Relaxed surfaces of RuNb38O39 (Pmmm)

Miller indices refer to the conventional cell with roughly a = 4.2 Å, b = 4.2 Å, c = 54.8 Å. A slab's termination, or an adsorbate's site, needn't be the most stable one. Unless it was free, the lattice is the bulk crystal's, which may come from another functional.

A (001) slab (38 Nb, 39 O and 1 Ru atoms), relaxed in r2SCAN with the first 63 atoms held:
78
Lattice="4.2064 0 0 0 4.2182 0 0 0 67.4702" pbc="T T F"
O 2.103 0 13.681
O 0 2.109 13.681
Nb 2.103 2.109 13.687
O 0 0 15.79
Nb 2.103 0 15.787
Nb 0 2.109 15.792
O 2.103 0 17.899
O 0 2.109 17.899
Nb 2.103 2.109 17.899
O 0 0 20.012
Nb 2.103 0 20.01
Nb 0 2.109 20.01
O 2.103 0 22.119
O 0 2.109 22.12
Nb 2.103 2.109 22.123
O 0 0 24.23
Nb 2.103 0 24.229
Nb 0 2.109 24.229
O 2.103 0 26.339
O 0 2.109 26.339
Nb 2.103 2.109 26.34
O 0 0 28.449
Nb 2.103 0 28.449
Nb 0 2.109 28.449
O 2.103 0 30.558
O 0 2.109 30.559
Nb 2.103 2.109 30.56
O 0 0 32.67
Nb 2.103 0 32.667
Nb 0 2.109 32.668
O 2.103 0 34.777
O 0 2.109 34.777
Nb 2.103 2.109 34.777
O 0 0 36.885
Nb 2.103 0 36.887
Nb 0 2.109 36.886
O 2.103 0 38.996
O 0 2.109 38.995
Nb 2.103 2.109 38.994
O 0 0 41.105
Nb 2.103 0 41.106
Nb 0 2.109 41.105
O 2.103 0 43.215
O 0 2.109 43.215
Nb 2.103 2.109 43.214
O 0 0 45.324
Nb 2.103 0 45.325
Nb 0 2.109 45.326
O 2.103 0 47.435
O 0 2.109 47.435
Nb 2.103 2.109 47.431
O 0 0 49.542
Nb 2.103 0 49.544
Nb 0 2.109 49.544
O 2.103 0 51.655
O 0 2.109 51.655
Nb 2.103 2.109 51.655
O 0 0 53.764
Nb 2.103 0 53.767
Nb 0 2.109 53.762
O 2.103 0 55.873
O 0 2.109 55.873
Nb 2.103 2.109 55.867
O 0 0 7.063
Nb 2.103 0 7.348
Ru 0 2.109 7.484
Nb 2.103 2.109 9.323
O 2.103 0 9.39
O 0 2.109 9.554
O 0 0 11.559
Nb 2.103 0 11.558
Nb 0 2.109 11.596
O 0 0 57.92
Nb 2.103 0 58.049
Nb 0 2.109 58.048
Nb 2.103 2.109 59.966
O 2.103 0 60.069
O 0 2.109 60.07
